Relaxed structures from a DFT study of interstitial Na at the I1 stacking fault on (0001) in AlN (P63mc)

They can include metastable forms and reference structures, such as a clean host or a free molecule. Learned potentials proposed many of the starting structures, and made any amorphous part.

A guest at one site (Al132N132Na, charge +1), relaxed in r2SCAN:
265
Lattice="9.3213 -5.3817 0 0 10.7633 0 -1.5536 0.8969 27.4203" pbc="T T T"
N 4.661 -2.691 1.886
N 7.769 -2.691 1.887
N 0.001 0 1.887
N 3.107 0.001 1.887
N 6.214 0 1.886
N 1.554 2.691 1.888
N 4.66 2.691 1.887
N 7.768 2.691 1.886
N 0.001 5.381 1.887
N 3.107 5.381 1.887
N 6.215 5.382 1.886
N 1.554 8.072 1.886
Al 7.768 -4.485 2.471
Al 3.108 -1.794 2.47
Al 6.215 -1.794 2.47
Al 1.554 0.897 2.473
Al 4.661 0.897 2.471
Al 7.768 0.897 2.47
Al 0.001 3.587 2.473
Al 3.107 3.587 2.473
Al 6.215 3.588 2.47
Al 1.554 6.278 2.471
Al 4.661 6.278 2.47
Al 0 8.969 2.47
N 7.768 -4.485 4.37
N 3.108 -1.794 4.368
N 6.215 -1.794 4.368
N 1.554 0.898 4.374
N 4.661 0.897 4.37
N 7.769 0.897 4.368
N 0.001 3.587 4.374
N 3.107 3.587 4.374
N 6.214 3.587 4.368
N 1.554 6.278 4.37
N 4.661 6.278 4.368
N 0 8.97 4.368
Al 4.661 -2.691 4.948
Al 6.215 0 4.948
Al 7.768 2.691 4.948
Al 6.214 5.381 4.947
Al 1.554 8.073 4.948
Al 7.767 -2.691 4.95
Al 3.109 -0.001 4.95
Al 1.554 2.691 4.956
Al 4.663 2.69 4.95
Al 0 5.383 4.95
Al 3.108 5.383 4.95
Al 0 10.762 4.95
N 4.661 -2.691 6.848
N 6.216 -0.001 6.848
N 7.768 2.691 6.848
N 6.214 5.381 6.848
N 1.554 8.073 6.848
N 7.765 -2.691 6.853
N 3.109 -0.002 6.853
N 1.554 2.691 6.865
N 4.664 2.69 6.853
N -0.001 5.384 6.853
N 3.109 5.384 6.853
N -0.001 10.761 6.853
Al 6.21 -1.792 7.428
Al 1.554 0.888 7.426
Al 4.665 0.895 7.425
Al 7.764 0.9 7.428
Al -0.007 3.592 7.426
Al 3.115 3.592 7.426
Al 6.219 3.59 7.428
Al 1.554 6.283 7.425
Al 4.665 6.281 7.428
Al 7.765 6.277 7.425
Al 0 8.965 7.428
Al 3.108 8.965 7.428
N 6.208 -1.791 9.331
N 1.554 0.882 9.335
N 4.667 0.894 9.329
N 7.762 0.901 9.331
N -0.013 3.595 9.335
N 3.121 3.595 9.335
N 6.222 3.591 9.331
N 1.554 6.285 9.329
N 4.668 6.283 9.331
N 7.763 6.275 9.329
N 0 8.962 9.331
N 3.108 8.962 9.331
Al 4.661 -2.691 9.92
Al 7.751 -2.697 9.895
Al 3.122 -0.012 9.895
Al 6.218 -0.002 9.92
Al 1.554 2.691 9.856
Al 4.679 2.684 9.895
Al 7.768 2.691 9.92
Al -0.003 5.4 9.895
Al 3.111 5.4 9.895
Al 6.212 5.38 9.92
Al 1.554 8.076 9.92
Al -0.014 10.751 9.895
N 1.554 2.691 11.732
N 4.661 -2.691 11.826
N 7.732 -2.703 11.807
N 3.136 -0.026 11.807
N 6.22 -0.003 11.829
N 4.698 2.679 11.806
N 7.768 2.691 11.826
N -0.008 5.419 11.807
N 3.116 5.419 11.807
N 6.209 5.378 11.829
N 1.554 8.079 11.829
N -0.028 10.738 11.807
Al 1.554 0.779 12.3
Al -0.102 3.647 12.3
Al 3.21 3.647 12.3
Al 6.196 -1.792 12.425
Al 4.673 0.89 12.417
Al 7.757 0.912 12.425
Al 6.233 3.59 12.425
Al 1.554 6.292 12.417
Al 4.672 6.293 12.425
Al 7.757 6.272 12.417
Al -0.007 8.952 12.425
Al 3.115 8.952 12.425
Na 1.554 2.691 13.7
N 3.115 -1.797 14.339
N 6.208 -1.799 14.339
N 4.697 0.876 14.337
N 7.769 0.905 14.339
N 6.221 3.583 14.339
N 1.554 6.32 14.337
N 4.66 6.287 14.339
N 7.733 6.258 14.337
N -0.007 8.966 14.339
N 1.554 0.829 14.37
N -0.058 3.622 14.37
N 3.166 3.622 14.37
Al 4.666 -0.914 14.958
Al 7.733 -0.877 14.967
Al -0.111 1.729 15.047
Al 3.219 1.729 15.047
Al 6.232 1.798 14.958
Al 4.696 4.505 14.967
Al 7.763 4.468 14.958
Al 1.554 4.613 15.047
Al -0.012 7.189 14.958
Al 3.119 7.189 14.958
Al 6.197 7.179 14.958
Al 1.554 9.826 14.967
N 6.214 -3.588 16.855
N 4.661 -0.898 16.855
N 7.76 -0.893 16.862
N -0.013 1.786 16.896
N 3.121 1.786 16.896
N 6.215 1.794 16.855
N 1.554 4.5 16.896
N 4.669 4.489 16.862
N 7.768 4.484 16.855
N 0 7.176 16.855
N 3.108 7.176 16.855
N 1.554 9.857 16.862
Al 3.11 -1.795 17.464
Al 6.212 -1.796 17.464
Al 1.554 0.883 17.473
Al 4.681 0.885 17.486
Al 7.769 0.9 17.464
Al -0.012 3.595 17.473
Al 3.119 3.595 17.473
Al 6.217 3.586 17.464
Al 1.554 6.302 17.486
Al 4.66 6.281 17.464
Al 7.748 6.267 17.486
Al -0.002 8.968 17.464
N 3.109 -1.794 19.354
N 6.214 -1.796 19.354
N 1.554 0.895 19.358
N 4.667 0.893 19.365
N 7.769 0.898 19.354
N -0.001 3.588 19.358
N 3.109 3.589 19.358
N 6.215 3.586 19.354
N 1.554 6.285 19.365
N 4.66 6.28 19.354
N 7.762 6.275 19.365
N -0.001 8.97 19.354
Al 4.662 -0.901 19.961
Al 7.766 -0.896 19.957
Al -0.001 1.793 19.957
Al 3.109 1.793 19.957
Al 6.218 1.795 19.961
Al 1.554 4.486 19.957
Al 4.663 4.486 19.957
Al 7.767 4.481 19.961
Al -0.002 7.178 19.961
Al 3.11 7.178 19.961
Al 6.211 7.176 19.961
Al 1.554 9.864 19.957
N 6.214 -3.587 21.849
N 4.661 -0.898 21.849
N 7.767 -0.897 21.846
N 0 1.794 21.846
N 3.108 1.794 21.846
N 6.215 1.794 21.849
N 1.554 4.485 21.846
N 4.662 4.485 21.846
N 7.768 4.483 21.849
N -0.001 7.176 21.849
N 3.108 7.176 21.849
N 1.554 9.865 21.846
Al 7.768 -4.485 22.444
Al 3.107 -1.794 22.446
Al 6.215 -1.794 22.446
Al 1.554 0.897 22.443
Al 4.661 0.897 22.444
Al 7.768 0.897 22.446
Al 0 3.588 22.443
Al 3.108 3.588 22.443
Al 6.214 3.588 22.446
Al 1.554 6.279 22.444
Al 4.661 6.278 22.446
Al 0 8.969 22.446
N 7.768 -4.485 24.335
N 3.107 -1.794 24.337
N 6.215 -1.794 24.336
N 1.554 0.897 24.334
N 4.661 0.897 24.335
N 7.768 0.896 24.336
N 0 3.588 24.334
N 3.107 3.588 24.334
N 6.214 3.588 24.337
N 1.554 6.278 24.335
N 4.661 6.278 24.337
N 0 8.969 24.337
Al 6.215 -3.588 24.929
Al 1.554 -0.897 24.929
Al 4.661 -0.897 24.929
Al 7.769 -0.897 24.929
Al 0 1.794 24.928
Al 3.107 1.794 24.928
Al 6.214 1.794 24.929
Al 1.554 4.484 24.928
Al 4.661 4.484 24.929
Al 7.768 4.485 24.929
Al 0 7.175 24.929
Al 3.107 7.175 24.929
N 6.215 -3.588 26.822
N 1.554 -0.897 26.822
N 4.661 -0.897 26.822
N 7.769 -0.897 26.822
N 0 1.794 26.822
N 3.107 1.794 26.822
N 6.215 1.793 26.822
N 1.554 4.484 26.822
N 4.661 4.484 26.822
N 7.768 4.485 26.822
N 0 7.175 26.822
N 3.107 7.175 26.822
Al 3.107 -1.794 27.41
Al 6.215 -1.794 27.411
Al -1.553 0.897 27.411
Al 1.554 0.897 27.411
Al 4.661 0.897 27.41
Al 0.001 3.588 27.411
Al 3.107 3.588 27.411
Al 6.215 3.588 27.41
Al -1.553 6.278 27.411
Al 1.554 6.278 27.411
Al 4.661 6.279 27.41
Al 0 8.969 27.41

A guest at one site (Al132N132Na, charge +1), relaxed in r2SCAN:
265
Lattice="9.3213 -5.3817 0 0 10.7633 0 -1.5536 0.8969 27.4203" pbc="T T T"
Al 3.104 -0.066 0.039
Al 1.491 2.727 0.039
Al 4.717 2.727 0.039
N 4.658 -2.688 1.883
N 7.765 -2.69 1.883
N 3.104 -0.003 1.902
N 6.214 0 1.886
N 1.546 2.695 1.902
N 4.662 2.695 1.902
N 7.765 2.692 1.883
N -0.002 5.384 1.883
N 3.104 5.386 1.886
N 6.21 5.384 1.883
N 1.55 8.075 1.883
N -0.006 10.764 1.886
Al 7.763 -4.482 2.49
Al 6.211 -1.794 2.49
Al 1.544 0.895 2.498
Al 4.664 0.895 2.498
Al 7.766 0.9 2.49
Al -0.014 3.596 2.5
Al 3.104 3.597 2.498
Al 6.222 3.596 2.5
Al 1.549 6.282 2.49
Al 4.659 6.282 2.49
Al -0.003 8.969 2.49
Al 3.104 8.959 2.5
N 7.764 -4.482 4.38
N 6.211 -1.792 4.38
N 1.55 0.898 4.383
N 4.658 0.898 4.383
N 7.765 0.899 4.38
N -0.005 3.591 4.384
N 3.104 3.59 4.383
N 6.213 3.591 4.385
N 1.55 6.28 4.38
N 4.658 6.28 4.38
N -0.003 8.971 4.38
N 3.104 8.969 4.385
Al 4.659 -2.69 4.984
Al 7.763 -2.69 4.984
Al 3.104 0.001 4.984
Al 6.213 0.001 4.983
Al 1.55 2.693 4.984
Al 4.659 2.693 4.984
Al 7.766 2.692 4.984
Al -0.003 5.385 4.984
Al 3.104 5.385 4.983
Al 6.212 5.385 4.984
Al 1.549 8.073 4.984
Al -0.005 10.764 4.983
N 4.658 -2.689 6.874
N 7.764 -2.689 6.874
N -0.003 0.001 6.873
N 3.104 0.002 6.874
N 6.212 0.001 6.874
N 1.551 2.693 6.874
N 4.658 2.693 6.874
N 7.765 2.692 6.874
N -0.003 5.384 6.874
N 3.104 5.384 6.873
N 6.211 5.384 6.874
N 1.55 8.074 6.874
Al 7.765 -4.483 7.472
Al 3.104 -1.792 7.471
Al 6.211 -1.792 7.472
Al 1.55 0.899 7.471
Al 4.658 0.899 7.471
Al 7.765 0.899 7.472
Al -0.003 3.59 7.471
Al 3.104 3.59 7.471
Al 6.212 3.59 7.471
Al 1.551 6.28 7.472
Al 4.658 6.28 7.472
Al -0.003 8.971 7.472
N 7.765 -4.483 9.365
N 3.104 -1.792 9.364
N 6.211 -1.792 9.365
N 1.551 0.899 9.364
N 4.658 0.899 9.364
N 7.765 0.899 9.365
N -0.003 3.589 9.364
N 3.104 3.59 9.364
N 6.211 3.59 9.364
N 1.551 6.28 9.365
N 4.658 6.28 9.365
N -0.003 8.971 9.365
Al 4.658 -2.689 9.958
Al 7.765 -2.689 9.958
Al -0.003 0.002 9.958
Al 3.104 0.002 9.957
Al 6.211 0.002 9.958
Al 1.551 2.693 9.957
Al 4.658 2.693 9.957
Al 7.765 2.693 9.958
Al -0.003 5.383 9.958
Al 3.104 5.383 9.958
Al 6.212 5.383 9.958
Al 1.551 8.074 9.958
N 4.658 -2.689 11.854
N 7.765 -2.689 11.854
N -0.002 0.002 11.854
N 3.104 0.002 11.853
N 6.211 0.002 11.854
N 1.551 2.692 11.853
N 4.658 2.693 11.853
N 7.765 2.692 11.854
N -0.003 5.383 11.854
N 3.104 5.383 11.854
N 6.212 5.383 11.854
N 1.551 8.074 11.854
Al 7.765 -4.483 12.443
Al 3.104 -1.792 12.443
Al 6.211 -1.792 12.443
Al 1.551 0.899 12.443
Al 4.657 0.899 12.443
Al 7.765 0.898 12.443
Al -0.002 3.589 12.443
Al 3.104 3.589 12.443
Al 6.211 3.589 12.443
Al 1.551 6.28 12.443
Al 4.658 6.28 12.443
Al -0.003 8.971 12.443
N 7.766 -4.483 14.354
N 3.104 -1.792 14.355
N 6.212 -1.792 14.355
N 1.551 0.9 14.355
N 4.657 0.899 14.354
N 7.765 0.898 14.355
N -0.002 3.589 14.355
N 3.103 3.589 14.355
N 6.211 3.589 14.355
N 1.551 6.279 14.355
N 4.658 6.28 14.355
N -0.003 8.971 14.355
Al 6.212 -3.587 14.951
Al 1.551 -0.894 14.951
Al 4.658 -0.895 14.951
Al 7.766 -0.896 14.951
Al -0.002 1.796 14.954
Al 3.104 1.796 14.954
Al 6.211 1.795 14.951
Al 1.551 4.486 14.954
Al 4.656 4.486 14.951
Al 7.765 4.487 14.951
Al -0.002 7.177 14.951
Al 3.104 7.177 14.951
N 6.212 -3.587 16.851
N 1.551 -0.892 16.851
N 4.658 -0.894 16.851
N 7.768 -0.897 16.851
N -0.002 1.796 16.856
N 3.104 1.796 16.856
N 6.211 1.795 16.851
N 1.551 4.486 16.856
N 4.655 4.485 16.851
N 7.764 4.487 16.851
N -0.002 7.177 16.851
N 3.103 7.177 16.851
Al 7.765 -4.483 17.434
Al 3.103 -1.791 17.428
Al 6.213 -1.792 17.428
Al 1.551 0.9 17.438
Al 4.657 0.899 17.434
Al 7.766 0.897 17.428
Al -0.002 3.589 17.438
Al 3.103 3.589 17.438
Al 6.21 3.589 17.428
Al 1.551 6.28 17.434
Al 4.657 6.279 17.428
Al -0.002 8.973 17.428
N 7.764 -4.483 19.34
N 3.103 -1.789 19.329
N 6.214 -1.792 19.329
N 1.551 0.901 19.346
N 4.658 0.899 19.34
N 7.766 0.896 19.329
N -0.001 3.588 19.346
N 3.102 3.588 19.346
N 6.208 3.589 19.329
N 1.551 6.281 19.34
N 4.656 6.278 19.329
N -0.002 8.974 19.329
Al 4.66 -0.901 19.905
Al 7.764 -0.894 19.915
Al -0.005 1.794 19.922
Al 3.106 1.794 19.922
Al 6.217 1.797 19.905
Al 1.551 4.489 19.922
Al 4.659 4.487 19.915
Al 7.763 4.481 19.905
Al -0.007 7.182 19.905
Al 3.108 7.182 19.905
Al 6.205 7.179 19.905
Al 1.55 9.867 19.915
N 1.55 -0.894 21.821
N 4.665 -0.907 21.806
N 7.765 -0.895 21.821
N -0.014 1.79 21.841
N 3.114 1.79 21.841
N 6.225 1.795 21.806
N 1.55 4.499 21.841
N 4.657 4.486 21.821
N 7.757 4.475 21.806
N -0.01 7.19 21.806
N 3.111 7.19 21.806
N 6.197 7.177 21.806
Al 3.109 -1.785 22.398
Al 6.215 -1.8 22.399
Al 1.55 0.894 22.401
Al 4.691 0.879 22.36
Al 7.773 0.9 22.399
Al -0.008 3.592 22.401
Al 3.108 3.592 22.401
Al 6.207 3.582 22.398
Al 1.55 6.319 22.36
Al 4.649 6.281 22.398
Al 7.731 6.261 22.36
Al -0.008 8.978 22.398
N 3.114 -1.766 24.306
N 6.229 -1.814 24.306
N 4.752 0.844 24.263
N 1.55 0.915 24.317
N 7.792 0.895 24.306
N 0.011 3.581 24.317
N 3.09 3.581 24.317
N 6.193 3.568 24.306
N 7.67 6.226 24.263
N 4.63 6.276 24.306
N 1.55 6.39 24.263
N -0.013 8.998 24.306
Al -0.161 1.705 24.793
Al 3.261 1.705 24.793
Al 1.55 4.668 24.793
Al 1.55 -0.89 24.905
Al 4.687 -0.924 24.904
Al 7.769 -0.898 24.905
Al 6.25 1.785 24.904
Al 4.653 4.484 24.905
Al 7.735 4.458 24.904
Al -0.013 7.217 24.904
Al 3.114 7.217 24.904
Al 6.172 7.167 24.904
Na 1.55 2.693 25.768
N 4.66 -0.898 26.801
N 7.747 -0.885 26.806
N -0.033 1.779 26.795
N 3.134 1.779 26.795
N 6.215 1.795 26.801
N 1.55 4.521 26.795
N 4.675 4.497 26.806
N 7.762 4.484 26.801
N -0.005 7.181 26.801
N 3.105 7.181 26.801
N 6.207 7.177 26.801
N 1.55 9.848 26.806
Al 3.11 -1.797 27.41
Al 6.204 -1.795 27.41
Al 4.675 0.889 27.417
Al 7.764 0.907 27.41
Al 6.218 3.587 27.41
Al 1.55 6.301 27.417
Al 4.658 6.288 27.41
Al 7.747 6.271 27.417
Al -0.009 8.967 27.41

A guest at one site (Al132N132Na, charge +1), relaxed in r2SCAN:
265
Lattice="9.3213 -5.3817 0 0 10.7633 0 -1.5536 0.8969 27.4203" pbc="T T T"
N 4.659 -2.688 1.871
N 7.771 -2.691 1.871
N 0 0 1.882
N 3.107 0.003 1.888
N 6.215 0 1.882
N 1.556 2.69 1.888
N 4.659 2.69 1.888
N 7.765 2.691 1.871
N 0.002 5.38 1.871
N 3.107 5.382 1.882
N 6.213 5.38 1.871
N 1.555 8.076 1.871
Al 6.216 -1.799 2.447
Al 7.774 0.898 2.447
Al 1.549 6.284 2.447
Al 4.665 6.284 2.447
Al 7.762 6.28 2.447
Al -0.002 8.964 2.447
Al 3.107 -1.795 2.457
Al 1.551 0.896 2.464
Al 4.663 0.896 2.464
Al -0.001 3.589 2.457
Al 3.107 3.591 2.464
Al 6.215 3.589 2.457
N 6.222 -1.805 4.348
N 7.782 0.897 4.348
N 1.547 6.291 4.348
N 4.667 6.291 4.348
N 7.754 6.279 4.348
N -0.007 8.958 4.348
N 3.107 -1.793 4.364
N 1.543 0.891 4.383
N 4.671 0.891 4.383
N 0.001 3.588 4.364
N 3.107 3.6 4.383
N 6.214 3.588 4.364
Al 4.666 -2.683 4.941
Al 7.771 -2.698 4.941
Al 3.107 -0.005 4.944
Al 6.248 -0.019 4.902
Al 1.549 2.694 4.944
Al 4.665 2.694 4.944
Al 7.764 2.683 4.941
Al 0.009 5.383 4.941
Al 3.107 5.421 4.902
Al 6.206 5.383 4.941
Al 1.549 8.08 4.941
Al -0.034 10.744 4.902
N 4.671 -2.664 6.849
N 7.785 -2.712 6.849
N 6.309 -0.054 6.806
N 7.75 2.669 6.849
N 0.028 5.378 6.849
N 6.186 5.378 6.849
N 3.107 5.491 6.806
N 1.543 8.099 6.849
N -0.095 10.709 6.806
N 3.107 0.017 6.86
N 1.568 2.683 6.86
N 4.646 2.683 6.86
Al 1.396 0.807 7.336
Al 4.818 0.806 7.336
Al 3.107 3.77 7.336
Al 3.107 -1.788 7.448
Al 6.243 -1.822 7.447
Al 7.807 0.886 7.447
Al 0.004 3.586 7.448
Al 6.21 3.586 7.448
Al 1.543 6.318 7.447
Al 4.671 6.319 7.447
Al 7.729 6.268 7.447
Al -0.029 8.941 7.447
Na 3.107 1.794 8.311
N 6.217 -1.797 9.344
N 1.524 0.88 9.338
N 4.69 0.88 9.339
N 7.772 0.897 9.344
N -0.017 3.598 9.35
N 3.107 3.623 9.338
N 6.231 3.598 9.35
N 1.552 6.283 9.344
N 4.662 6.283 9.344
N 7.764 6.279 9.344
N 3.107 8.95 9.35
N -0.002 8.967 9.344
Al 4.667 -2.695 9.953
Al 7.761 -2.693 9.953
Al 3.107 -0.068 10.003
Al 6.232 -0.009 9.96
Al 1.495 2.725 10.003
Al 4.72 2.725 10.003
Al 7.775 2.688 9.953
Al -0.001 5.39 9.953
Al 3.107 5.402 9.96
Al 6.215 5.39 9.953
Al 1.547 8.068 9.953
Al -0.017 10.754 9.96
N 4.661 -2.69 11.847
N 7.768 -2.691 11.847
N 7.768 2.691 11.847
N 0.001 5.383 11.847
N 6.213 5.383 11.847
N 1.553 8.074 11.847
N 3.107 -0.004 11.867
N 6.217 -0.001 11.85
N 1.549 2.694 11.867
N 4.665 2.694 11.867
N 3.107 5.385 11.85
N -0.003 10.763 11.85
Al 7.766 -4.483 12.454
Al 6.214 -1.795 12.454
Al 1.547 0.894 12.463
Al 4.667 0.894 12.463
Al 7.769 0.898 12.454
Al -0.011 3.595 12.464
Al 3.107 3.596 12.463
Al 6.225 3.595 12.464
Al 1.552 6.28 12.454
Al 4.662 6.28 12.454
Al 0 8.968 12.454
Al 3.107 8.958 12.464
N 7.768 -4.484 14.356
N 6.214 -1.793 14.356
N 1.553 0.897 14.359
N 4.661 0.897 14.359
N 7.768 0.898 14.356
N -0.002 3.59 14.36
N 3.107 3.589 14.359
N 6.217 3.59 14.36
N 1.553 6.279 14.356
N 4.661 6.279 14.356
N 0 8.97 14.356
N 3.107 8.967 14.36
Al 6.214 -3.587 14.969
Al 4.661 -0.898 14.971
Al 7.765 -0.895 14.971
Al -0.002 1.795 14.971
Al 3.107 1.794 14.971
Al 6.216 1.795 14.971
Al 1.552 4.486 14.971
Al 4.662 4.486 14.971
Al 7.77 4.487 14.971
Al 0 7.176 14.969
Al 3.107 7.173 14.971
Al 1.553 9.865 14.971
N 6.214 -3.587 16.86
N 1.553 -0.897 16.861
N 4.661 -0.897 16.861
N 7.767 -0.896 16.861
N 0 1.795 16.861
N 3.107 1.794 16.861
N 6.214 1.795 16.861
N 1.553 4.485 16.861
N 4.661 4.485 16.861
N 7.769 4.486 16.861
N 0 7.176 16.86
N 3.107 7.175 16.861
Al 7.768 -4.484 17.458
Al 3.107 -1.794 17.458
Al 6.214 -1.794 17.458
Al 1.553 0.897 17.458
Al 4.661 0.897 17.458
Al 7.768 0.898 17.458
Al -0.001 3.589 17.458
Al 3.107 3.589 17.458
Al 6.215 3.589 17.458
Al 1.553 6.279 17.458
Al 4.661 6.279 17.458
Al 0 8.97 17.458
N 7.768 -4.484 19.351
N 3.107 -1.793 19.351
N 6.214 -1.793 19.351
N 1.553 0.897 19.351
N 4.661 0.897 19.351
N 7.768 0.898 19.351
N 0 3.588 19.351
N 3.107 3.588 19.351
N 6.214 3.588 19.351
N 1.553 6.279 19.351
N 4.661 6.279 19.351
N 0 8.97 19.351
Al 6.214 -3.587 19.945
Al 1.554 -0.896 19.944
Al 4.661 -0.896 19.944
Al 7.768 -0.896 19.945
Al 0 1.795 19.944
Al 3.107 1.794 19.944
Al 6.214 1.794 19.944
Al 1.553 4.485 19.944
Al 4.661 4.485 19.944
Al 7.768 4.485 19.945
Al 0 7.176 19.945
Al 3.107 7.176 19.945
N 6.214 -3.587 21.841
N 1.554 -0.896 21.84
N 4.661 -0.896 21.84
N 7.768 -0.897 21.84
N 0 1.794 21.84
N 3.107 1.794 21.84
N 6.214 1.794 21.84
N 1.553 4.485 21.84
N 4.66 4.485 21.84
N 7.768 4.485 21.84
N 0 7.176 21.841
N 3.107 7.176 21.84
Al 7.768 -4.484 22.429
Al 3.107 -1.793 22.429
Al 6.214 -1.793 22.429
Al 1.554 0.898 22.429
Al 4.66 0.898 22.429
Al 7.768 0.897 22.429
Al 0 3.588 22.43
Al 3.107 3.588 22.429
Al 6.214 3.588 22.429
Al 1.554 6.279 22.429
Al 4.661 6.279 22.429
Al 0 8.97 22.429
N 7.769 -4.484 24.328
N 3.107 -1.793 24.328
N 6.214 -1.793 24.328
N 1.554 0.898 24.328
N 4.66 0.898 24.328
N 7.768 0.897 24.328
N 0.001 3.588 24.328
N 3.106 3.588 24.328
N 6.214 3.588 24.328
N 1.554 6.278 24.328
N 4.66 6.279 24.328
N 0 8.97 24.328
Al 6.215 -3.588 24.912
Al 1.554 -0.895 24.912
Al 4.661 -0.896 24.912
Al 7.769 -0.897 24.912
Al 0 1.795 24.915
Al 3.107 1.795 24.915
Al 6.214 1.794 24.912
Al 1.554 4.485 24.915
Al 4.659 4.484 24.912
Al 7.768 4.486 24.912
Al 0.001 7.176 24.912
Al 3.106 7.176 24.912
N 6.215 -3.588 26.813
N 1.554 -0.893 26.813
N 4.661 -0.896 26.813
N 7.771 -0.898 26.813
N 0.001 1.795 26.818
N 3.106 1.795 26.817
N 6.214 1.793 26.813
N 1.554 4.484 26.818
N 4.658 4.483 26.813
N 7.767 4.486 26.813
N 0.001 7.176 26.813
N 3.106 7.176 26.813
Al 7.768 -4.484 27.396
Al 3.106 -1.792 27.39
Al 6.216 -1.794 27.39
Al 1.554 0.898 27.4
Al 4.66 0.897 27.396
Al 0.001 3.588 27.4
Al 3.106 3.588 27.4
Al 6.213 3.588 27.39
Al -1.553 6.278 27.39
Al 1.554 6.279 27.396
Al 4.66 6.278 27.39
Al 0.001 8.971 27.39
